Relaxed point defects in CaScYO4 (Pnma)

Each is one defect in a periodic cell, named by the atoms that it adds and removes. Nearby atoms may have rearranged, and its site needn't be the most stable one. Unless it was free, the lattice is the bulk crystal's, which may come from another functional.

Sc in place of one O atom (Ca12O47Sc13Y12, charge +1, atomic moments summing to 1.5 μB), loosely relaxed in r2SCAN:
84
Lattice="0 -9.7757 0 9.369 -3.2586 0 0 -3.2586 11.5078" pbc="T T T"
O 5.952 -8.96 0.047
O 5.949 -5.705 0.087
O 5.982 -2.451 0.096
Sc 4.012 -8.942 0.804
O 8.769 -12.23 1.016
O 8.714 -8.978 1.008
O 8.751 -5.69 0.988
Y 0.947 -7.328 1.285
Sc 4.106 -5.663 1.276
Y 0.925 -4.083 1.282
Sc 4.112 -2.495 1.283
Y 0.975 -0.822 1.277
Ca 7.076 -7.31 1.746
Ca 7.097 -4.082 1.726
Ca 7.1 -10.631 1.78
O 2.409 -8.958 2.242
O 2.223 -5.705 2.185
O 2.232 -2.461 2.19
O 4.821 -10.649 2.304
O 4.816 -7.289 2.287
O 4.756 -4.08 2.394
Sc 4.517 -8.977 3.268
O 0.121 -10.6 3.396
O 0.035 -7.325 3.388
O 0.062 -4.09 3.398
O 6.962 -12.279 3.536
O 6.961 -5.663 3.478
O 6.764 -8.974 3.594
Ca 2.44 -4.081 4.036
Ca 2.283 -10.74 4.161
Ca 2.228 -7.194 4.161
Sc 8.805 -12.253 4.468
Sc 8.722 -8.947 4.467
Sc 8.771 -5.701 4.46
Y 5.676 -4.099 4.545
O 4.082 -12.223 4.842
Y 5.87 -10.797 4.826
Y 5.814 -7.12 4.79
O 4.03 -5.695 4.841
O 1.183 -5.698 5.64
O 1.241 -2.47 5.649
O 1.263 -8.949 5.662
O 8.102 -13.844 5.861
O 8.034 -10.601 5.866
O 8.039 -7.346 5.855
O 5.352 -4.056 6.81
O 5.324 -10.599 6.905
O 5.31 -7.351 6.879
Y 3.71 -8.96 7.025
Sc 0.559 -4.088 7.031
Y 3.753 -12.238 7.055
Sc 0.553 -10.587 7.056
Sc 0.549 -7.33 7.072
Y 3.76 -5.696 7.067
Ca 6.997 -12.25 7.535
Ca 6.992 -5.688 7.506
Ca 6.938 -8.947 7.563
O 2.442 -10.593 7.903
O 2.436 -7.323 7.912
O 2.434 -4.088 7.908
O 9.278 -12.226 8.147
O 9.261 -8.96 8.13
O 9.311 -5.71 8.159
O 4.572 -8.94 9.144
O 4.534 -12.236 9.199
O 4.574 -5.714 9.172
O 7.164 -13.857 9.352
O 7.166 -10.589 9.357
O 7.157 -7.336 9.375
Ca 2.141 -12.219 9.656
Ca 2.265 -8.956 9.793
Ca 2.275 -5.706 9.803
Sc 5.28 -10.554 10.141
Sc 5.29 -13.885 10.174
Sc 5.273 -7.338 10.24
Y 8.403 -15.49 10.31
Y 8.423 -12.224 10.3
Y 8.447 -8.956 10.281
O 0.627 -10.594 10.565
O 0.649 -7.343 10.557
O 0.647 -4.072 10.556
O 3.356 -10.557 11.329
O 3.363 -13.882 11.361
O 3.417 -7.33 11.419

Sc in place of one O atom (Ca12O47Sc13Y12, charge +3), loosely relaxed in r2SCAN:
84
Lattice="0 -9.7757 0 9.369 -3.2586 0 0 -3.2586 11.5078" pbc="T T T"
O 5.925 -2.441 0.094
O 6.015 -9.143 0.159
O 6.039 -5.463 0.208
O 8.703 -12.193 0.963
O 8.751 -8.929 0.962
O 8.747 -5.694 0.961
Y 0.915 -7.315 1.238
Y 0.996 -4.043 1.168
Y 0.9 -0.803 1.245
Sc 4.078 -2.415 1.26
Sc 4.038 -9.064 1.383
Sc 4.025 -5.548 1.388
Ca 7.098 -10.577 1.725
Ca 7.094 -4.031 1.75
O 4.995 -7.292 2.042
Ca 7.406 -7.3 2.004
O 2.204 -2.421 2.149
O 2.192 -8.937 2.182
O 2.191 -5.688 2.198
O 4.776 -10.623 2.395
O 4.739 -4.004 2.401
O 0.084 -10.575 3.409
O 0.049 -7.316 3.387
O 0.041 -4.039 3.372
O 6.906 -12.215 3.644
O 6.898 -8.935 3.656
O 6.917 -5.66 3.664
Ca 2.392 -10.6 3.964
Ca 2.279 -7.282 4.041
Ca 2.348 -4.053 4.002
Y 5.542 -7.291 4.4
Sc 8.795 -12.208 4.46
Y 5.634 -10.577 4.469
Sc 8.804 -8.948 4.485
Sc 8.802 -5.666 4.526
Y 5.578 -4.056 4.479
O 4.007 -8.921 4.593
O 4.023 -12.173 4.744
O 3.975 -5.699 4.725
O 1.23 -5.699 5.645
O 1.348 -8.93 5.684
O 1.358 -2.431 5.707
O 8.191 -13.835 5.923
O 8.076 -10.591 5.884
O 8.144 -7.279 5.895
O 5.289 -7.362 6.637
O 5.278 -10.5 6.746
Y 3.497 -8.828 6.716
O 5.311 -4.041 6.689
Y 3.543 -12.323 6.85
Y 3.784 -5.699 7.022
Sc 0.611 -10.578 7.088
Sc 0.548 -7.294 7.059
Sc 0.575 -4.072 7.062
Ca 7.083 -12.335 7.338
Ca 7.066 -8.791 7.287
Ca 6.973 -5.684 7.466
O 2.666 -10.523 7.948
O 2.455 -7.308 7.905
O 2.446 -4.118 7.91
O 9.276 -12.204 8.129
O 9.227 -8.957 8.126
O 9.333 -5.673 8.138
Sc 5.004 -10.528 8.67
O 4.487 -12.319 9.115
O 4.588 -5.715 9.136
O 7.141 -13.837 9.299
O 7.119 -7.308 9.284
O 6.875 -10.568 9.467
Ca 2.28 -12.232 9.843
Ca 2.267 -8.932 9.802
Ca 2.257 -5.689 9.766
Y 8.432 -15.463 10.237
Sc 5.28 -13.877 10.235
Y 8.394 -8.919 10.247
Y 8.408 -12.218 10.255
Sc 5.294 -7.275 10.252
O 0.641 -10.564 10.516
O 0.598 -7.305 10.477
O 0.626 -4.07 10.522
Sc 5.426 -10.528 11.213
O 3.4 -13.823 11.439
O 3.407 -10.595 11.408
O 3.348 -7.331 11.44

Sc in place of one O atom (Ca12O47Sc13Y12, charge +5), loosely relaxed in r2SCAN:
84
Lattice="0 -9.7757 0 9.369 -3.2586 0 0 -3.2586 11.5078" pbc="T T T"
O 3.416 -10.629 0.017
O 3.331 -7.329 0.055
O 3.366 -4.053 0.055
O 5.946 -9.001 0.15
O 5.967 -2.416 0.177
O 8.571 -5.714 0.874
O 8.756 -12.229 0.963
O 8.754 -8.968 1.053
Y 0.984 -7.369 1.212
Y 0.975 -4.035 1.232
Y 0.981 -0.819 1.252
Sc 4.085 -9.007 1.411
Sc 4.102 -2.425 1.438
Sc 3.91 -5.689 1.464
Ca 7.139 -10.643 1.758
Ca 7.275 -7.367 1.932
Ca 7.267 -4.027 1.927
O 2.23 -8.987 2.212
O 2.226 -2.446 2.244
O 4.914 -7.276 2.291
O 2.145 -5.687 2.323
O 4.853 -10.582 2.432
O 4.863 -4.138 2.354
O 0.048 -10.589 3.324
O 0.11 -7.445 3.308
O 0.052 -3.977 3.284
O 6.907 -12.224 3.638
O 6.914 -5.685 3.655
O 6.995 -8.937 3.901
Ca 2.343 -10.618 4.056
Sc 9.058 -8.984 4.142
Ca 2.35 -7.371 4.066
Ca 2.394 -4.028 4.135
Y 5.547 -7.276 4.445
Sc 8.797 -12.265 4.484
Y 5.589 -10.622 4.493
Sc 8.809 -5.651 4.501
Y 5.633 -4.077 4.553
O 4.034 -8.948 4.698
O 4.066 -12.195 4.859
O 4.031 -5.726 4.861
O 1.204 -5.695 5.555
O 1.38 -8.978 5.708
O 1.315 -2.413 5.679
O 8.209 -10.83 5.844
O 8.147 -13.831 5.913
O 8.203 -7.051 5.874
Ca 7.377 -8.932 6.349
Y 3.491 -8.961 6.807
O 5.381 -4.069 6.792
O 5.424 -10.388 6.911
O 5.434 -7.535 6.9
Sc 0.58 -7.351 7.038
Sc 0.617 -4.027 6.997
Y 3.78 -12.224 7.08
Sc 0.572 -10.603 7.098
Y 3.825 -5.711 7.091
Ca 7.057 -12.239 7.464
Ca 7.068 -5.672 7.46
O 2.497 -10.568 7.941
O 9.05 -8.953 7.924
O 2.491 -7.326 7.91
O 2.498 -4.107 7.889
O 9.289 -12.189 8.191
O 9.321 -5.729 8.199
Sc 6.019 -8.973 8.466
O 4.5 -12.262 9.242
O 4.572 -5.688 9.238
O 7.137 -13.84 9.415
O 6.962 -10.459 9.561
O 4.535 -8.956 9.616
O 6.977 -7.477 9.552
Ca 2.155 -12.223 9.721
Ca 2.191 -8.96 9.759
Ca 2.35 -5.65 9.858
Y 8.626 -8.964 10.139
Y 8.386 -15.488 10.301
Sc 5.277 -13.844 10.328
Y 8.396 -12.216 10.329
Sc 5.068 -10.863 10.443
O 0.596 -10.585 10.531
O 0.688 -7.328 10.513
Sc 5.127 -7.073 10.465
O 0.688 -4.08 10.515

Sc in place of one O atom (Ca12O47Sc13Y12, charge -1, atomic moments summing to 1.4 μB), loosely relaxed in r2SCAN:
84
Lattice="0 -9.7757 0 9.369 -3.2586 0 0 -3.2586 11.5078" pbc="T T T"
O 5.895 -8.954 0.049
O 5.965 -5.695 0.084
O 5.983 -2.457 0.087
Sc 3.869 -8.943 0.836
O 8.746 -12.225 0.984
O 8.724 -8.972 0.962
O 8.758 -5.682 0.964
Y 0.991 -7.377 1.22
Y 1.015 -0.766 1.224
Sc 4.104 -5.657 1.268
Y 0.92 -4.074 1.269
Sc 4.113 -2.492 1.277
Ca 7.066 -7.307 1.715
Ca 7.109 -4.078 1.735
Ca 7.113 -10.619 1.758
O 2.218 -5.702 2.164
O 2.23 -2.455 2.173
O 4.81 -10.672 2.331
O 4.799 -7.26 2.316
O 2.464 -8.957 2.422
O 4.759 -4.077 2.397
Sc 4.629 -8.97 3.259
O 0.122 -10.595 3.369
O 0.049 -7.323 3.354
O 0.084 -4.081 3.385
O 6.98 -12.259 3.47
O 6.83 -8.948 3.481
O 6.977 -5.672 3.456
Ca 2.479 -4.077 4.006
Ca 2.296 -10.719 4.131
Ca 2.252 -7.201 4.126
Sc 8.79 -12.245 4.438
Sc 8.721 -8.949 4.427
Sc 8.773 -5.693 4.439
Y 5.719 -4.066 4.586
O 4.04 -12.245 4.831
Y 5.851 -10.807 4.817
Y 5.82 -7.107 4.796
O 4.022 -5.677 4.839
O 1.18 -5.7 5.626
O 1.236 -2.462 5.648
O 1.245 -8.945 5.652
O 8.099 -13.856 5.84
O 8.024 -10.576 5.834
O 8.025 -7.342 5.832
O 5.316 -10.592 6.915
O 5.317 -7.339 6.884
O 5.328 -4.081 6.857
Y 3.74 -12.23 7.044
Sc 0.548 -10.585 7.038
Y 3.714 -8.963 6.993
Sc 0.537 -7.326 7.034
Y 3.747 -5.7 7.047
Sc 0.544 -4.085 7.011
Ca 6.969 -12.246 7.486
Ca 6.922 -8.954 7.544
Ca 6.972 -5.681 7.501
O 2.431 -10.576 7.9
O 2.423 -7.329 7.9
O 2.417 -4.094 7.898
O 9.25 -12.215 8.108
O 9.235 -8.964 8.102
O 9.278 -5.707 8.131
O 4.578 -8.937 9.13
O 4.489 -12.23 9.21
O 4.568 -5.714 9.165
O 7.148 -13.855 9.357
O 7.144 -10.585 9.351
O 7.155 -7.33 9.363
Ca 2.147 -12.215 9.72
Ca 2.276 -8.944 9.776
Ca 2.278 -5.708 9.793
Sc 5.268 -13.869 10.201
Sc 5.258 -10.563 10.172
Sc 5.267 -7.334 10.226
Y 8.41 -15.482 10.285
Y 8.42 -12.216 10.261
Y 8.431 -8.96 10.27
O 0.618 -10.553 10.494
O 0.655 -7.334 10.531
O 0.629 -4.108 10.497
O 3.372 -10.458 11.331
O 3.377 -13.97 11.359
O 3.419 -7.33 11.4

Sc in place of one O atom (Ca12O47Sc13Y12, charge -3), loosely relaxed in r2SCAN:
84
Lattice="0 -9.7757 0 9.369 -3.2586 0 0 -3.2586 11.5078" pbc="T T T"
O 3.433 -7.359 -0.001
O 5.935 -2.458 0.1
O 5.988 -9.196 0.185
O 5.983 -5.483 0.158
O 8.707 -12.203 0.994
O 8.769 -9.019 1.07
O 8.742 -5.613 1.055
Y 0.93 -0.802 1.246
Sc 4.108 -8.98 1.311
Y 0.976 -7.326 1.272
Sc 4.086 -5.663 1.286
Y 0.939 -4.052 1.258
Sc 4.09 -2.438 1.262
Ca 7.104 -10.601 1.732
Ca 7.078 -4.046 1.729
Ca 7.26 -7.32 1.821
O 2.231 -8.976 2.182
O 4.924 -7.313 2.245
O 2.222 -5.667 2.159
O 2.21 -2.427 2.157
O 4.782 -4.036 2.343
O 4.787 -10.621 2.352
O 0.119 -10.569 3.423
O 0.126 -7.328 3.413
O 0.066 -4.034 3.388
O 6.935 -12.208 3.612
O 6.935 -8.962 3.619
O 6.932 -5.638 3.635
Ca 2.412 -10.571 3.992
Ca 2.379 -7.3 4.106
Ca 2.383 -4.048 4.074
Y 5.601 -7.287 4.441
Sc 8.822 -12.209 4.501
Y 5.62 -10.569 4.468
Sc 8.818 -8.949 4.485
Sc 8.8 -5.66 4.532
Y 5.576 -4.046 4.479
O 4.057 -8.969 4.595
O 4.044 -5.669 4.591
O 4.025 -12.139 4.669
O 1.314 -8.998 5.689
O 1.257 -5.646 5.661
O 1.312 -2.389 5.698
O 8.156 -13.808 5.897
O 8.184 -10.577 5.853
O 8.13 -7.295 5.863
O 5.505 -10.539 6.656
O 5.359 -7.293 6.655
O 5.372 -4.026 6.684
Y 3.576 -12.39 6.828
Y 3.55 -8.648 6.761
Y 3.598 -5.655 6.861
Sc 0.627 -10.565 7.103
Sc 0.621 -7.287 7.06
Sc 0.602 -4.062 7.072
Ca 7.067 -12.247 7.392
Ca 7.048 -8.858 7.365
Ca 6.867 -5.671 7.496
O 2.501 -10.544 8.078
O 9.239 -8.949 8.147
O 2.395 -7.281 8.1
O 9.258 -5.676 8.137
O 2.366 -4.069 8.098
O 9.295 -12.189 8.182
Sc 4.625 -10.489 8.473
O 6.906 -10.6 9.131
O 4.588 -5.709 9.086
O 4.525 -12.318 9.201
O 7.123 -13.842 9.333
O 7.107 -7.292 9.32
Ca 2.272 -12.245 9.835
Ca 2.144 -8.907 9.783
Ca 2.236 -5.685 9.78
Y 8.424 -15.463 10.243
Sc 5.251 -13.902 10.226
Sc 5.232 -7.307 10.185
Y 8.326 -12.161 10.346
Y 8.322 -8.992 10.319
O 0.637 -10.593 10.579
O 0.609 -7.299 10.565
O 0.602 -4.06 10.564
Sc 5.678 -10.572 10.778
O 3.368 -13.861 11.428
O 3.37 -7.314 11.407

Sc in place of one O atom (Ca12O47Sc13Y12, charge +2, atomic moments summing to 0.9 μB), loosely relaxed in r2SCAN:
84
Lattice="0 -9.7757 0 9.369 -3.2586 0 0 -3.2586 11.5078" pbc="T T T"
O 6.057 -5.352 0.139
O 5.902 -2.434 0.095
O 6.021 -9.278 0.164
O 8.665 -12.211 0.973
O 8.719 -8.898 0.969
O 8.746 -5.705 0.964
Y 1.026 -4.046 1.143
Sc 4.087 -2.423 1.247
Y 0.903 -0.797 1.245
Sc 4.081 -9.076 1.307
Y 0.813 -7.312 1.307
Sc 4.058 -5.575 1.251
Ca 7.078 -4.036 1.73
Ca 7.035 -10.604 1.754
O 5.008 -7.302 2.013
O 2.211 -8.899 2.104
Ca 7.482 -7.301 2.114
O 2.213 -5.726 2.105
O 2.198 -2.418 2.14
O 4.737 -10.605 2.413
O 4.722 -4.045 2.358
O 0.094 -10.559 3.414
O 0.035 -7.314 3.429
O 0.063 -4.051 3.395
O 6.883 -12.204 3.645
O 6.885 -8.941 3.685
O 6.924 -5.661 3.681
Ca 2.416 -10.584 3.957
Ca 2.353 -4.059 3.981
Ca 2.274 -7.299 4.058
Y 5.506 -7.292 4.386
Y 5.562 -4.052 4.45
Sc 8.764 -12.22 4.502
Y 5.63 -10.572 4.563
O 4.008 -8.936 4.634
Sc 8.778 -8.945 4.551
Sc 8.822 -5.652 4.55
O 4.018 -12.173 4.729
O 3.946 -5.698 4.69
O 1.223 -5.703 5.645
O 1.316 -8.932 5.694
O 1.347 -2.413 5.694
O 8.18 -13.826 5.929
O 8.034 -10.59 5.894
O 8.143 -7.281 5.907
O 5.298 -7.313 6.598
O 5.312 -4.062 6.637
Y 3.576 -8.831 6.812
Y 3.582 -12.276 6.87
O 5.245 -10.542 6.864
Y 3.76 -5.68 6.987
Sc 0.608 -10.559 7.084
Sc 0.538 -7.3 7.061
Sc 0.557 -4.069 7.073
Ca 6.963 -12.276 7.438
Ca 6.964 -8.84 7.378
Ca 6.977 -5.677 7.427
O 2.428 -7.279 7.889
O 2.427 -4.112 7.889
O 2.612 -10.531 8.01
O 9.283 -12.2 8.148
O 9.215 -8.957 8.124
O 9.346 -5.664 8.15
O 4.511 -12.46 8.967
Sc 4.764 -10.512 9.015
O 4.577 -5.704 9.091
O 7.162 -13.845 9.289
O 7.14 -7.279 9.264
O 6.94 -10.596 9.5
Ca 2.27 -5.68 9.745
Ca 2.278 -12.245 9.811
Ca 2.217 -8.894 9.768
Y 8.429 -15.458 10.231
Sc 5.28 -13.887 10.199
Y 8.432 -12.231 10.245
Y 8.407 -8.907 10.23
Sc 5.292 -7.262 10.181
O 0.6 -7.293 10.476
O 0.629 -4.063 10.526
O 0.673 -10.577 10.579
O 3.709 -10.527 11.063
Sc 5.792 -10.569 11.33
O 3.393 -13.825 11.414
O 3.324 -7.307 11.41

Sc in place of one O atom (Ca12O47Sc13Y12, charge +4, atomic moments summing to 0.5 μB), loosely relaxed in r2SCAN:
84
Lattice="0 -9.7757 0 9.369 -3.2586 0 0 -3.2586 11.5078" pbc="T T T"
O 6.07 -5.362 0.141
O 5.907 -2.433 0.065
O 6.011 -9.256 0.173
O 8.659 -12.213 0.97
O 8.701 -8.896 0.969
O 8.747 -5.709 0.974
Y 1.014 -4.044 1.141
Y 0.901 -0.796 1.243
Y 0.784 -7.31 1.318
Sc 4.052 -5.515 1.269
Sc 4.074 -2.424 1.253
Sc 4.094 -9.151 1.387
Ca 7.057 -10.61 1.768
Ca 7.111 -4.05 1.773
O 5.022 -7.301 1.925
O 2.216 -8.887 2.083
Ca 7.527 -7.302 2.148
O 2.219 -5.731 2.079
O 2.205 -2.424 2.127
O 4.769 -10.655 2.43
O 4.729 -4.028 2.362
O 0.087 -10.567 3.415
O 0.028 -7.317 3.433
O 0.076 -4.058 3.411
O 6.892 -12.215 3.661
O 6.885 -8.942 3.685
O 6.924 -5.67 3.692
Ca 2.394 -10.608 3.959
Ca 2.275 -7.291 4.027
Ca 2.351 -4.069 3.985
Y 5.527 -7.296 4.413
Sc 8.771 -12.225 4.502
Y 5.56 -4.062 4.459
Y 5.649 -10.58 4.559
Sc 8.788 -8.955 4.556
O 4 -8.932 4.571
Sc 8.825 -5.656 4.566
O 4.024 -12.169 4.734
O 3.954 -5.719 4.687
O 1.339 -8.937 5.695
O 1.229 -5.716 5.664
O 1.353 -2.418 5.711
O 8.189 -13.832 5.946
O 8.03 -10.594 5.909
O 8.136 -7.287 5.918
O 5.269 -7.37 6.622
O 5.303 -4.074 6.644
Y 3.509 -8.844 6.703
Y 3.555 -12.319 6.844
O 5.222 -10.502 6.876
Y 3.755 -5.701 6.991
Sc 0.596 -10.568 7.095
Sc 0.538 -7.3 7.068
Sc 0.558 -4.078 7.081
Ca 7.011 -8.828 7.336
Ca 6.988 -12.317 7.403
Ca 6.966 -5.687 7.445
O 2.449 -7.321 7.909
O 2.428 -4.126 7.905
O 2.656 -10.512 7.999
O 9.209 -8.969 8.139
O 9.277 -12.199 8.164
O 0 -2.408 8.171
Sc 4.774 -10.52 8.901
O 4.515 -12.418 8.954
O 4.579 -5.703 9.103
O 7.152 -13.836 9.293
O 7.118 -7.291 9.267
O 6.793 -10.543 9.57
Ca 2.162 -8.88 9.738
Ca 2.256 -5.682 9.747
Ca 2.25 -12.258 9.779
Y 8.429 -15.451 10.235
Sc 5.271 -13.868 10.193
Y 8.402 -12.226 10.258
Y 8.396 -8.898 10.253
Sc 5.322 -7.183 10.259
O 0.58 -7.298 10.476
O 0.624 -4.065 10.528
O 0.689 -10.558 10.585
O 3.855 -10.347 10.839
O 3.413 -13.796 11.431
Sc 5.73 -10.568 11.426
O 3.358 -7.307 11.387

Sc in place of one O atom (Ca12O47Sc13Y12, charge -2, atomic moments summing to 0.4 μB), loosely relaxed in r2SCAN:
84
Lattice="0 -9.7757 0 9.369 -3.2586 0 0 -3.2586 11.5078" pbc="T T T"
O 5.994 -9.221 0.149
O 5.937 -2.438 0.096
O 6.043 -5.413 0.2
O 8.714 -12.194 0.982
O 8.779 -8.988 1.043
O 8.778 -5.639 1.038
Y 0.994 -4.044 1.234
Y 0.941 -0.8 1.246
Sc 4.094 -9.004 1.31
Y 0.959 -7.322 1.265
Sc 4.093 -5.626 1.291
Sc 4.099 -2.424 1.262
Ca 7.081 -10.594 1.726
Ca 7.1 -4.03 1.734
Ca 7.351 -7.306 1.903
O 2.227 -8.955 2.184
O 4.974 -7.309 2.153
O 2.231 -5.684 2.159
O 2.216 -2.417 2.173
O 4.779 -4.027 2.348
O 4.787 -10.609 2.364
O 0.101 -10.562 3.415
O 0.106 -7.322 3.415
O 0.065 -4.042 3.386
O 6.919 -12.209 3.606
O 6.927 -8.948 3.624
O 6.939 -5.656 3.645
Ca 2.401 -10.579 4.003
Ca 2.352 -7.315 4.113
Ca 2.386 -4.054 4.073
Y 5.569 -7.297 4.414
Sc 8.795 -12.205 4.502
Y 5.62 -10.569 4.507
Sc 8.801 -8.952 4.497
Sc 8.811 -5.658 4.535
Y 5.578 -4.052 4.47
O 4.045 -8.961 4.587
O 4.029 -5.69 4.578
O 4.025 -12.151 4.682
O 1.283 -8.983 5.685
O 1.244 -5.671 5.667
O 1.318 -2.388 5.697
O 8.153 -13.818 5.905
O 8.105 -10.573 5.87
O 8.132 -7.296 5.875
O 5.347 -7.285 6.62
O 5.323 -10.58 6.725
O 5.359 -4.062 6.668
Y 3.579 -8.7 6.788
Y 3.587 -12.382 6.853
Y 3.617 -5.664 6.862
Sc 0.621 -10.554 7.09
Sc 0.583 -7.298 7.067
Sc 0.573 -4.062 7.081
Ca 7.01 -12.256 7.417
Ca 7.01 -8.864 7.372
Ca 6.889 -5.679 7.475
O 2.584 -10.535 8.006
O 2.36 -4.094 8.046
O 9.222 -8.954 8.144
O 2.385 -7.289 8.053
O 9.288 -5.668 8.142
O 9.275 -12.197 8.163
Sc 4.695 -10.438 8.699
O 4.474 -12.404 9.073
O 4.576 -5.723 9.082
O 6.903 -10.582 9.207
O 7.136 -13.838 9.319
O 7.124 -7.295 9.307
Ca 2.268 -12.254 9.813
Ca 2.208 -8.892 9.805
Ca 2.262 -5.689 9.764
Y 8.421 -15.459 10.24
Sc 5.248 -13.893 10.191
Sc 5.251 -7.313 10.186
Y 8.353 -12.164 10.314
Y 8.356 -8.97 10.304
O 0.615 -7.304 10.541
O 0.605 -4.066 10.549
O 0.633 -10.564 10.555
Sc 5.695 -10.534 10.97
O 3.365 -13.85 11.427
O 3.45 -10.624 11.419
O 3.351 -7.307 11.421

Y in place of one Ca atom (Ca23O96Sc24Y25, charge +1), relaxed in r2SCAN:
168
Lattice="-9.369 -9.7757 0 9.369 -9.7757 0 -9.369 0 11.5078" pbc="T T T"
O -3.407 -15.492 0.097
O -3.421 -12.225 0.113
O 5.962 -12.205 0.097
O -3.424 -8.961 0.117
O 5.97 -8.96 0.095
O -3.421 -5.697 0.113
O -0.663 -18.736 0.995
O -0.664 -15.48 0.969
O -0.668 -12.221 0.974
O -0.668 -8.961 0.976
O -0.667 -5.702 0.974
O -0.665 -2.442 0.969
Y 0.926 -17.106 1.265
Y 0.922 -13.847 1.256
Sc -5.274 -12.225 1.273
Sc 4.098 -12.217 1.274
Y -8.443 -10.592 1.265
Y 0.914 -10.59 1.264
Sc -5.274 -8.961 1.277
Sc 4.099 -8.961 1.276
Y 0.914 -7.332 1.264
Sc -5.274 -5.698 1.273
Sc 4.098 -5.705 1.275
Y 0.922 -4.076 1.256
Ca -2.295 -17.104 1.733
Ca -2.299 -13.85 1.719
Ca -2.304 -10.59 1.71
Ca 7.074 -10.593 1.733
Ca -2.304 -7.332 1.71
Ca -2.299 -4.072 1.719
O 2.207 -12.215 2.147
O 2.205 -8.961 2.15
O 2.207 -5.707 2.147
O -7.164 -12.225 2.156
O -7.164 -8.961 2.155
O -7.164 -5.697 2.157
O -4.609 -13.853 2.362
O -4.612 -10.594 2.361
O 4.762 -10.589 2.359
O -4.612 -7.328 2.36
O 4.762 -7.333 2.359
O -4.608 -4.069 2.362
O 0.07 -13.845 3.389
O -9.295 -10.591 3.393
O 0.066 -10.593 3.403
O -9.295 -7.331 3.392
O 0.065 -7.329 3.403
O 0.071 -4.077 3.389
O -2.479 -18.736 3.608
O -2.481 -15.479 3.604
O -2.481 -12.216 3.608
O -2.485 -8.961 3.595
O -2.481 -5.706 3.608
O -2.482 -2.443 3.604
Ca -6.988 -13.849 4.033
Ca -6.99 -10.594 4.033
Ca 2.382 -10.59 4.034
Ca -6.99 -7.328 4.033
Ca 2.382 -7.332 4.034
Ca -6.988 -4.073 4.033
Y -3.769 -17.109 4.496
Sc -0.59 -15.481 4.479
Y -3.766 -13.851 4.491
Sc -9.959 -12.217 4.479
Sc -0.589 -12.237 4.468
Y -3.772 -10.591 4.476
Sc -9.957 -8.961 4.48
Sc -0.59 -8.961 4.469
Y -3.772 -7.33 4.476
Sc -0.589 -5.685 4.467
Y -3.766 -4.071 4.49
Y -3.769 -0.811 4.496
O -5.359 -15.476 4.783
O -5.346 -12.208 4.797
O -5.357 -8.961 4.77
O 4.011 -8.961 4.782
O -5.346 -5.713 4.797
O -5.359 -2.446 4.782
O -8.124 -15.494 5.642
O -8.109 -12.225 5.637
O 1.246 -12.205 5.642
O 1.254 -8.961 5.646
O -8.109 -5.699 5.637
O -8.088 -8.962 5.651
O -1.272 -13.841 5.873
O -10.636 -10.591 5.876
O -1.312 -10.537 5.917
O -1.312 -7.385 5.918
O -10.636 -7.331 5.875
O -1.272 -4.079 5.873
O -4.029 -17.109 6.727
O -4.027 -13.852 6.725
O -13.399 -10.59 6.726
O -3.99 -10.534 6.739
O -3.989 -7.388 6.739
O -4.027 -4.071 6.724
Y -5.615 -18.737 7.016
Y -5.614 -15.484 7.016
Sc -8.786 -13.845 7.033
Y -5.608 -12.223 7.024
Sc -8.794 -10.595 7.037
Sc 0.584 -10.596 7.031
Y -5.681 -8.961 6.981
Sc -8.794 -7.327 7.037
Sc 0.584 -7.326 7.032
Y -5.608 -5.7 7.024
Sc -8.786 -4.077 7.033
Y -5.614 -2.438 7.016
Ca -2.392 -15.491 7.476
Ca -2.386 -12.264 7.463
Ca -11.762 -12.206 7.475
Ca -11.761 -8.961 7.475
Y -2.412 -8.96 7.482
Ca -2.385 -5.657 7.463
O -6.909 -17.115 7.918
O -6.891 -13.845 7.903
O -6.893 -10.595 7.912
O -6.893 -7.327 7.912
O -6.891 -4.077 7.903
O -6.909 -0.808 7.918
O -9.454 -15.478 8.119
O -9.449 -12.222 8.123
O -0.085 -12.219 8.119
O -9.445 -8.961 8.122
O -0.172 -8.962 8.092
O -9.449 -5.7 8.123
O -4.767 -15.478 9.14
O -14.136 -12.219 9.14
O -4.753 -12.216 9.13
O -14.133 -8.961 9.142
O -4.719 -8.961 9.091
O -4.754 -5.705 9.131
O -11.58 -13.853 9.347
O -2.211 -13.844 9.347
O -2.217 -10.548 9.28
O -2.217 -7.374 9.28
O -11.58 -10.59 9.354
O -11.58 -7.332 9.354
Ca -7.078 -15.481 9.79
Ca -7.077 -12.222 9.791
Ca -16.424 -8.961 9.814
Ca -7.069 -8.961 9.795
Ca -7.077 -5.7 9.791
Ca -7.078 -2.441 9.79
Y -10.305 -15.482 10.244
Sc -4.103 -13.851 10.226
Sc -13.472 -13.846 10.226
Y -10.301 -12.219 10.249
Sc -13.471 -10.59 10.229
Sc -4.106 -10.591 10.225
Y -10.293 -8.961 10.248
Sc -13.471 -7.332 10.229
Sc -4.106 -7.331 10.225
Y -10.3 -5.703 10.249
Y -10.305 -2.44 10.244
Y -0.927 -8.961 10.296
O -8.727 -17.121 10.532
O -8.72 -13.862 10.532
O -8.705 -10.593 10.54
O -8.704 -7.329 10.54
O -8.72 -4.061 10.532
O -8.727 -0.801 10.532
O -5.954 -13.842 11.384
O -15.332 -10.593 11.39
O -5.938 -10.581 11.373
O -15.332 -7.329 11.39
O -5.937 -7.341 11.373
O -5.954 -4.08 11.385
